Relaxed structures: Fm-3m SrF2(110) on Pm-3m KMgF3(100)

2 cells of SrF2(110) on 3 of KMgF3(100), with [1-10] along [010]; the film is strained by +2.6% and −3.2% in the plane and +0.5% along its normal. The learned potential PET-MAD placed the film on the substrate, for up to three pairs of terminations. DFT then relaxed up to 6 Å on each side of the interface, with the rest of the substrate held and the rest of the film rigid, and the same atoms of each slab alone.

The interface (81 F, 15 K, 15 Mg and 18 Sr atoms), relaxed in r2SCAN+rVV10:
129
Lattice="3.95 0 0 0 11.85 0 0 0 50.4" pbc="T T F"
F 1.971 1.975 7.029
F 1.971 5.925 7.029
F 1.971 9.875 7.029
K 3.949 -0.001 7.104
K 3.949 3.949 7.104
K 3.949 7.899 7.104
F 1.974 0 9.025
Mg 1.972 1.975 9.008
F 3.948 1.975 9.023
F 1.974 3.95 9.025
Mg 1.972 5.925 9.008
F 3.948 5.925 9.023
F 1.974 7.9 9.025
Mg 1.972 9.875 9.008
F 3.948 9.875 9.023
F 1.973 1.975 11.001
K 3.947 3.946 11.012
F 1.973 5.925 11.001
K 3.947 7.896 11.012
F 1.973 9.875 11.001
K 3.947 11.846 11.012
F 1.975 0 12.987
F 0 1.975 12.987
Mg 1.975 1.975 12.987
F 1.975 3.95 12.987
F 0 5.925 12.987
Mg 1.975 5.925 12.987
F 1.975 7.9 12.987
F 0 9.875 12.987
Mg 1.975 9.875 12.987
K 0 0 14.962
F 1.975 1.975 14.962
K 0 3.95 14.962
F 1.975 5.925 14.962
K 0 7.9 14.962
F 1.975 9.875 14.962
F 1.975 0 16.937
F 0 1.975 16.937
Mg 1.975 1.975 16.937
F 1.975 3.95 16.937
F 0 5.925 16.937
Mg 1.975 5.925 16.937
F 1.975 7.9 16.937
F 0 9.875 16.937
Mg 1.975 9.875 16.937
K 0 0 18.912
F 1.975 1.975 18.912
K 0 3.95 18.912
F 1.975 5.925 18.912
K 0 7.9 18.912
F 1.975 9.875 18.912
F 1.975 0.001 20.878
F 0.001 1.988 20.872
Mg 1.976 1.992 20.875
F 1.975 3.969 20.904
F 1.975 7.883 20.904
F 0.001 9.865 20.872
Mg 1.976 9.861 20.874
F 0.001 5.926 20.96
Mg 1.976 5.926 20.956
K 0.002 0.003 22.79
F 1.976 2.016 22.827
F 1.976 9.839 22.826
K 0.002 4.001 22.919
K 0.003 7.851 22.919
F 1.976 5.927 23.04
F 1.977 0.003 24.591
Mg 1.977 1.886 24.77
F 0.002 2.019 24.838
F 0.002 9.838 24.838
Mg 1.977 9.97 24.768
F 1.976 3.887 24.863
F 1.977 7.968 24.859
Mg 1.977 5.931 25.298
F 0.002 5.925 25.404
F 1.978 1.795 26.782
F 1.978 10.074 26.78
Sr 0.003 3.311 26.981
Sr 0.003 8.568 26.992
F 1.979 4.697 27.167
F 1.978 7.182 27.171
Sr 1.978 0.016 28.757
F 0.004 1.545 28.851
F 0.004 10.334 28.852
F 0.004 4.457 29.15
Sr 1.979 5.938 29.232
F 0.004 7.418 29.155
F 1.979 1.411 30.966
F 1.979 10.467 30.967
Sr 0.004 2.903 31.055
F 1.979 4.401 31.149
F 1.979 7.477 31.149
Sr 0.004 8.976 31.057
Sr 1.979 0.015 33.109
F 0.004 1.518 33.108
F 0.004 4.437 33.109
Sr 1.979 5.94 33.109
F 0.004 7.443 33.108
F 0.004 10.362 33.109
F 1.979 1.474 35.161
Sr 0.004 2.978 35.161
F 1.979 4.481 35.161
F 1.979 7.399 35.161
Sr 0.004 8.902 35.161
F 1.979 10.406 35.161
Sr 1.979 0.015 37.213
F 0.004 1.518 37.213
F 0.004 4.437 37.213
Sr 1.979 5.94 37.213
F 0.004 7.443 37.213
F 0.004 10.362 37.213
Sr 0.004 2.977 39.24
Sr 0.004 8.902 39.24
F 1.979 1.47 39.276
F 1.979 4.483 39.275
F 1.979 7.395 39.276
F 1.979 10.408 39.275
F 0.004 1.514 41.287
F 0.005 4.441 41.287
F 0.004 7.439 41.287
F 0.005 10.366 41.287
Sr 1.978 0.015 41.387
Sr 1.978 5.94 41.387
Sr 0.005 2.976 43.2
Sr 0.005 8.901 43.2
F 1.982 1.577 43.359
F 1.982 4.376 43.352
F 1.982 7.502 43.359
F 1.982 10.301 43.352

The strained slab of Fm-3m SrF2(110) alone (36 F and 18 Sr atoms), relaxed in r2SCAN+rVV10:
54
Lattice="3.95 0 0 0 11.85 0 0 0 30.24" pbc="T T F"
F 1.981 1.581 6.922
F 1.98 4.382 6.929
F 1.981 7.505 6.922
F 1.981 10.307 6.929
Sr 0.004 2.981 7.08
Sr 0.005 8.906 7.081
Sr 1.979 0.02 8.89
Sr 1.979 5.945 8.892
F 0.005 1.518 8.993
F 0.005 4.445 8.994
F 0.005 7.443 8.995
F 0.006 10.371 8.995
F 1.98 1.475 11.006
Sr 0.004 2.981 11.041
F 1.98 4.487 11.007
F 1.98 7.399 11.006
Sr 0.005 8.906 11.041
F 1.98 10.412 11.007
Sr 1.98 0.018 13.068
F 0.005 1.522 13.068
F 0.005 4.44 13.068
Sr 1.98 5.944 13.068
F 0.005 7.447 13.068
F 0.005 10.365 13.068
F 1.98 1.478 15.12
Sr 0.005 2.981 15.12
F 1.98 4.484 15.12
F 1.98 7.403 15.12
Sr 0.005 8.906 15.12
F 1.98 10.409 15.12
Sr 1.98 0.018 17.173
F 0.005 1.522 17.172
F 0.005 4.44 17.173
Sr 1.98 5.944 17.173
F 0.005 7.447 17.172
F 0.005 10.365 17.173
F 1.98 1.473 19.235
Sr 0.004 2.981 19.2
F 1.98 4.486 19.235
F 1.98 7.398 19.235
Sr 0.004 8.905 19.2
F 1.98 10.411 19.235
F 0.005 1.517 21.247
F 0.005 4.444 21.246
F 0.005 7.442 21.247
F 0.005 10.369 21.246
Sr 1.979 0.019 21.347
Sr 1.979 5.944 21.347
Sr 0.006 2.98 23.16
Sr 0.006 8.905 23.16
F 1.982 1.58 23.318
F 1.982 4.38 23.312
F 1.982 7.505 23.318
F 1.982 10.305 23.312

The interface (81 F, 15 K, 15 Mg and 18 Sr atoms), relaxed in r2SCAN+rVV10:
129
Lattice="3.95 0 0 0 11.85 0 0 0 50.4" pbc="T T F"
F 1.966 0 6.851
F 3.947 1.976 6.851
F 1.966 3.949 6.851
F 3.947 5.926 6.851
F 1.966 7.9 6.851
F 3.947 9.876 6.851
Mg 1.971 1.976 6.96
Mg 1.971 5.926 6.96
Mg 1.971 9.876 6.96
K 3.947 3.949 8.845
K 3.947 7.899 8.845
K 3.947 11.849 8.845
F 1.974 1.975 8.899
F 1.974 5.925 8.899
F 1.974 9.875 8.899
F 1.971 0.001 10.873
Mg 1.976 1.976 10.88
F 3.948 1.974 10.872
F 1.971 3.95 10.873
Mg 1.976 5.926 10.88
F 3.948 5.925 10.872
F 1.971 7.901 10.873
Mg 1.976 9.876 10.88
F 3.948 9.874 10.872
K 0 0 12.861
F 1.975 1.975 12.861
K 0 3.95 12.861
F 1.975 5.925 12.861
K 0 7.9 12.861
F 1.975 9.875 12.861
F 1.975 0 14.836
F 0 1.975 14.836
Mg 1.975 1.975 14.836
F 1.975 3.95 14.836
F 0 5.925 14.836
Mg 1.975 5.925 14.836
F 1.975 7.9 14.836
F 0 9.875 14.836
Mg 1.975 9.875 14.836
K 0 0 16.811
F 1.975 1.975 16.811
K 0 3.95 16.811
F 1.975 5.925 16.811
K 0 7.9 16.811
F 1.975 9.875 16.811
F 1.975 0 18.786
F 0 1.975 18.786
Mg 1.975 1.975 18.786
F 1.975 3.95 18.786
F 0 5.925 18.786
Mg 1.975 5.925 18.786
F 1.975 7.9 18.786
F 0 9.875 18.786
Mg 1.975 9.875 18.786
F 1.975 1.975 20.724
K 3.95 3.98 20.738
K 0.001 11.82 20.737
F 1.975 5.979 20.804
K 0 7.899 20.811
F 1.975 9.82 20.804
F 0 1.975 22.613
Mg 1.975 1.975 22.665
F 1.975 3.954 22.666
F 1.975 11.845 22.665
F 0.001 5.935 22.819
Mg 1.976 5.922 22.828
F 0.001 9.864 22.818
Mg 1.976 9.877 22.826
F 1.975 7.9 22.952
K 0.001 0.171 24.543
K 0.001 3.776 24.544
F 1.976 1.974 24.608
F 1.977 5.706 24.841
F 1.977 10.094 24.84
K 0.001 7.903 24.925
F 0.006 0.358 27.121
F 0.006 3.596 27.122
F 0.006 6.466 27.172
F 0.006 9.338 27.171
Sr 1.981 5.039 27.255
Sr 1.981 10.765 27.255
Sr 0.007 1.976 29.068
F 1.982 0.47 29.179
F 1.982 3.482 29.18
F 1.982 6.417 29.245
Sr 0.007 7.902 29.207
F 1.981 9.386 29.244
F 0.007 0.535 31.212
F 0.007 3.417 31.213
Sr 1.982 4.914 31.25
F 0.007 6.427 31.249
F 0.007 9.375 31.25
Sr 1.982 10.888 31.25
F 1.982 0.473 33.28
Sr 0.007 1.976 33.28
F 1.982 3.479 33.28
F 1.982 6.398 33.28
Sr 0.007 7.901 33.28
F 1.982 9.404 33.28
F 0.007 0.517 35.332
F 0.007 3.435 35.332
Sr 1.982 4.939 35.332
F 0.007 6.442 35.332
F 0.007 9.36 35.332
Sr 1.982 10.864 35.332
F 1.982 0.473 37.385
Sr 0.007 1.976 37.384
F 1.982 3.479 37.384
F 1.982 6.398 37.385
Sr 0.007 7.901 37.384
F 1.982 9.404 37.384
F 0.007 0.519 39.447
F 0.007 3.431 39.447
Sr 1.981 4.938 39.412
F 0.007 6.444 39.447
F 0.007 9.356 39.447
Sr 1.981 10.863 39.412
F 1.982 0.477 41.458
F 1.982 3.475 41.459
F 1.982 6.402 41.458
F 1.982 9.4 41.459
Sr 0.006 1.976 41.558
Sr 0.006 7.901 41.558
Sr 1.983 4.938 43.371
Sr 1.983 10.863 43.371
F 0.009 0.413 43.523
F 0.009 3.538 43.53
F 0.009 6.338 43.523
F 0.009 9.463 43.53
